Relaxed structures from a DFT study of AlClF adsorbed on Al-terminated Al3Ta(110)

They can include metastable forms and reference structures, such as a clean host or a free molecule. Learned potentials proposed many of the starting structures, and made any amorphous part.

A slab (Al67ClFTa18), relaxed in rev-vdW-DF2 with the first 48 atoms held:
87
Lattice="10.8783 0 0 -2.7196 12.8247 0 0 0 25" pbc="T T F"
Al 1.36 2.138 6
Al 4.079 2.138 6
Al 6.799 2.138 6
Al 9.518 2.138 6
Al -1.36 6.412 6
Al 1.36 6.412 6
Al 4.079 6.412 6
Al 6.799 6.412 6
Al -1.36 10.687 6
Al 1.36 10.687 6
Al 4.079 10.687 6
Al 6.799 10.687 6
Al 0 0 7.36
Ta 2.72 0 7.36
Al 5.439 0 7.36
Ta 8.159 0 7.36
Ta 0 4.275 7.36
Al 2.72 4.275 7.36
Ta 5.439 4.275 7.36
Al 8.159 4.275 7.36
Al 0 8.55 7.36
Ta 2.72 8.55 7.36
Al 5.439 8.55 7.36
Ta 8.159 8.55 7.36
Al 1.36 2.138 8.72
Al 4.079 2.138 8.72
Al 6.799 2.138 8.72
Al 9.518 2.138 8.72
Al -1.36 6.412 8.72
Al 1.36 6.412 8.72
Al 4.079 6.412 8.72
Al 6.799 6.412 8.72
Al -1.36 10.687 8.72
Al 1.36 10.687 8.72
Al 4.079 10.687 8.72
Al 6.799 10.687 8.72
Ta 0 0 10.079
Al 2.72 0 10.079
Ta 5.439 0 10.079
Al 8.159 0 10.079
Al 0 4.275 10.079
Ta 2.72 4.275 10.079
Al 5.439 4.275 10.079
Ta 8.159 4.275 10.079
Ta 0 8.55 10.079
Al 2.72 8.55 10.079
Ta 5.439 8.55 10.079
Al 8.159 8.55 10.079
Al 1.359 2.141 11.393
Al 4.081 2.136 11.411
Al 6.8 2.133 11.401
Al 9.521 2.134 11.428
Al -1.36 6.409 11.414
Al 1.361 6.418 11.398
Al 4.083 6.416 11.414
Al 6.8 6.414 11.416
Al -1.362 10.686 11.416
Al 1.36 10.687 11.411
Al 4.078 10.686 11.412
Al 6.798 10.688 11.415
Ta 8.149 0.004 12.793
Ta 0.01 4.271 12.823
Ta 5.444 4.277 12.782
Ta 2.724 8.557 12.787
Ta 8.157 8.553 12.785
Ta -0.001 12.822 12.78
Al 10.872 0.005 13.026
Al 8.152 4.245 12.973
Al 2.744 4.289 12.975
Al 0.001 8.565 13.018
Al 5.443 8.553 13.013
Al 2.709 12.815 12.999
Al 1.411 2.102 13.996
Al 6.755 2.119 14.025
Al 1.394 6.454 14.026
Al 9.493 6.457 14.046
Al 4.084 2.138 14.053
Al 9.445 2.071 14.143
Al 4.095 6.418 14.056
Al 6.796 6.407 14.059
Al -1.363 10.69 14.056
Al 1.359 10.687 14.055
Al 4.082 10.694 14.051
Al 6.798 10.693 14.057
Al -0.127 4.142 15.444
F 9.651 2.776 15.94
Cl 0.686 4.908 17.256

A slab (Al67ClFTa18), relaxed in rev-vdW-DF2 with the first 48 atoms held:
87
Lattice="10.8783 0 0 -2.7196 12.8247 0 0 0 25" pbc="T T F"
Al 1.36 2.138 6
Al 4.079 2.138 6
Al 6.799 2.138 6
Al 9.518 2.138 6
Al -1.36 6.412 6
Al 1.36 6.412 6
Al 4.079 6.412 6
Al 6.799 6.412 6
Al -1.36 10.687 6
Al 1.36 10.687 6
Al 4.079 10.687 6
Al 6.799 10.687 6
Al 0 0 7.36
Ta 2.72 0 7.36
Al 5.439 0 7.36
Ta 8.159 0 7.36
Ta 0 4.275 7.36
Al 2.72 4.275 7.36
Ta 5.439 4.275 7.36
Al 8.159 4.275 7.36
Al 0 8.55 7.36
Ta 2.72 8.55 7.36
Al 5.439 8.55 7.36
Ta 8.159 8.55 7.36
Al 1.36 2.138 8.72
Al 4.079 2.138 8.72
Al 6.799 2.138 8.72
Al 9.518 2.138 8.72
Al -1.36 6.412 8.72
Al 1.36 6.412 8.72
Al 4.079 6.412 8.72
Al 6.799 6.412 8.72
Al -1.36 10.687 8.72
Al 1.36 10.687 8.72
Al 4.079 10.687 8.72
Al 6.799 10.687 8.72
Ta 0 0 10.079
Al 2.72 0 10.079
Ta 5.439 0 10.079
Al 8.159 0 10.079
Al 0 4.275 10.079
Ta 2.72 4.275 10.079
Al 5.439 4.275 10.079
Ta 8.159 4.275 10.079
Ta 0 8.55 10.079
Al 2.72 8.55 10.079
Ta 5.439 8.55 10.079
Al 8.159 8.55 10.079
Al 1.361 2.134 11.417
Al 4.078 2.134 11.402
Al 6.797 2.136 11.412
Al 9.521 2.142 11.396
Al -1.361 6.417 11.396
Al 1.359 6.409 11.412
Al 4.079 6.412 11.416
Al 6.797 6.415 11.414
Al -1.361 10.69 11.415
Al 1.363 10.688 11.413
Al 4.08 10.685 11.41
Al 6.798 10.684 11.413
Ta 2.728 0.009 12.784
Ta -0.008 4.268 12.837
Ta 5.434 4.274 12.783
Ta 2.72 8.556 12.784
Ta 8.153 8.554 12.785
Ta 5.439 12.816 12.783
Al 0.008 -0.001 13.024
Al 2.726 4.249 12.989
Al 8.135 4.288 12.976
Al -0.002 8.57 13.017
Al 5.436 8.551 13.009
Al 2.726 12.815 12.999
Al 4.112 2.119 14.025
Al 9.469 2.09 14.004
Al 1.388 6.46 14.039
Al 9.48 6.464 14.024
Al 1.412 2.082 14.127
Al 6.79 2.137 14.055
Al 4.08 6.409 14.06
Al 6.779 6.418 14.054
Al -1.358 10.695 14.059
Al 1.355 10.697 14.054
Al 4.076 10.685 14.051
Al 6.801 10.688 14.053
Al -0.018 4.223 15.468
Cl 1.285 2.701 16.537
F -0.864 4.981 16.708

A slab (Al67ClFTa18), relaxed in rev-vdW-DF2 with the first 48 atoms held:
87
Lattice="10.8783 0 0 -2.7196 12.8247 0 0 0 25" pbc="T T F"
Al 1.36 2.138 6
Al 4.079 2.138 6
Al 6.799 2.138 6
Al 9.518 2.138 6
Al -1.36 6.412 6
Al 1.36 6.412 6
Al 4.079 6.412 6
Al 6.799 6.412 6
Al -1.36 10.687 6
Al 1.36 10.687 6
Al 4.079 10.687 6
Al 6.799 10.687 6
Al 0 0 7.36
Ta 2.72 0 7.36
Al 5.439 0 7.36
Ta 8.159 0 7.36
Ta 0 4.275 7.36
Al 2.72 4.275 7.36
Ta 5.439 4.275 7.36
Al 8.159 4.275 7.36
Al 0 8.55 7.36
Ta 2.72 8.55 7.36
Al 5.439 8.55 7.36
Ta 8.159 8.55 7.36
Al 1.36 2.138 8.72
Al 4.079 2.138 8.72
Al 6.799 2.138 8.72
Al 9.518 2.138 8.72
Al -1.36 6.412 8.72
Al 1.36 6.412 8.72
Al 4.079 6.412 8.72
Al 6.799 6.412 8.72
Al -1.36 10.687 8.72
Al 1.36 10.687 8.72
Al 4.079 10.687 8.72
Al 6.799 10.687 8.72
Ta 0 0 10.079
Al 2.72 0 10.079
Ta 5.439 0 10.079
Al 8.159 0 10.079
Al 0 4.275 10.079
Ta 2.72 4.275 10.079
Al 5.439 4.275 10.079
Ta 8.159 4.275 10.079
Ta 0 8.55 10.079
Al 2.72 8.55 10.079
Ta 5.439 8.55 10.079
Al 8.159 8.55 10.079
Al 1.361 2.141 11.427
Al 4.077 2.134 11.393
Al 6.802 2.139 11.41
Al 9.521 2.142 11.402
Al 1.361 6.409 11.416
Al 4.079 6.415 11.413
Al 6.798 6.415 11.41
Al 9.515 6.412 11.414
Al -1.359 10.69 11.413
Al 1.362 10.682 11.398
Al 4.082 10.684 11.415
Al 6.799 10.686 11.416
Ta 2.729 0.003 12.825
Ta 8.163 -0.001 12.781
Ta -0.01 4.267 12.791
Ta 5.437 4.283 12.783
Ta 2.724 8.546 12.786
Ta 8.157 8.544 12.786
Al 10.871 0.029 12.976
Al 2.711 4.27 13.027
Al 8.149 4.285 12.998
Al 0.002 8.532 13.019
Al 5.441 8.549 13.011
Al 2.744 12.811 12.975
Al 4.13 2.174 13.996
Al 9.473 2.155 14.025
Al -1.388 10.639 14.044
Al 1.392 10.646 14.026
Al 6.802 2.138 14.052
Al 1.286 2.204 14.143
Al -1.358 6.405 14.055
Al 1.357 6.405 14.059
Al 4.076 6.411 14.052
Al 6.799 6.415 14.051
Al 4.095 10.682 14.056
Al 6.796 10.692 14.059
Al 2.584 0.129 15.446
F 1.49 1.504 15.939
Cl 0.649 12.175 17.264

A slab (Al67ClFTa18), relaxed in rev-vdW-DF2 with the first 48 atoms held:
87
Lattice="10.8783 0 0 -2.7196 12.8247 0 0 0 25" pbc="T T F"
Al 1.36 2.138 6
Al 4.079 2.138 6
Al 6.799 2.138 6
Al 9.518 2.138 6
Al -1.36 6.412 6
Al 1.36 6.412 6
Al 4.079 6.412 6
Al 6.799 6.412 6
Al -1.36 10.687 6
Al 1.36 10.687 6
Al 4.079 10.687 6
Al 6.799 10.687 6
Al 0 0 7.36
Ta 2.72 0 7.36
Al 5.439 0 7.36
Ta 8.159 0 7.36
Ta 0 4.275 7.36
Al 2.72 4.275 7.36
Ta 5.439 4.275 7.36
Al 8.159 4.275 7.36
Al 0 8.55 7.36
Ta 2.72 8.55 7.36
Al 5.439 8.55 7.36
Ta 8.159 8.55 7.36
Al 1.36 2.138 8.72
Al 4.079 2.138 8.72
Al 6.799 2.138 8.72
Al 9.518 2.138 8.72
Al -1.36 6.412 8.72
Al 1.36 6.412 8.72
Al 4.079 6.412 8.72
Al 6.799 6.412 8.72
Al -1.36 10.687 8.72
Al 1.36 10.687 8.72
Al 4.079 10.687 8.72
Al 6.799 10.687 8.72
Ta 0 0 10.079
Al 2.72 0 10.079
Ta 5.439 0 10.079
Al 8.159 0 10.079
Al 0 4.275 10.079
Ta 2.72 4.275 10.079
Al 5.439 4.275 10.079
Ta 8.159 4.275 10.079
Ta 0 8.55 10.079
Al 2.72 8.55 10.079
Ta 5.439 8.55 10.079
Al 8.159 8.55 10.079
Al 1.358 2.142 11.396
Al 4.078 2.134 11.414
Al 6.799 2.138 11.416
Al 9.516 2.14 11.414
Al 1.359 6.415 11.415
Al 4.083 6.413 11.413
Al 6.8 6.409 11.41
Al 9.518 6.409 11.413
Al -1.357 10.691 11.396
Al 1.361 10.683 11.417
Al 4.078 10.684 11.402
Al 6.797 10.686 11.412
Ta 8.155 -0.001 12.782
Ta -0.005 4.279 12.785
Ta 5.441 4.28 12.785
Ta 8.16 8.541 12.783
Ta 2.73 8.558 12.783
Ta -0.008 12.817 12.837
Al 10.855 0.013 12.978
Al 2.719 4.295 13.016
Al 8.156 4.276 13.01
Al 0.009 8.549 13.023
Al 5.447 8.54 12.998
Al 2.727 12.799 12.988
Al 1.323 2.19 14.021
Al 4.108 2.185 14.044
Al -1.407 10.641 14.003
Al 4.116 10.669 14.024
Al 6.801 2.134 14.06
Al 9.5 2.143 14.055
Al -1.357 6.413 14.053
Al 1.363 6.421 14.059
Al 4.076 6.422 14.053
Al 6.798 6.41 14.051
Al 1.416 10.63 14.127
Al 6.793 10.686 14.055
Al -0.012 12.769 15.469
Cl 1.3 11.242 16.53
F 1.874 0.699 16.717
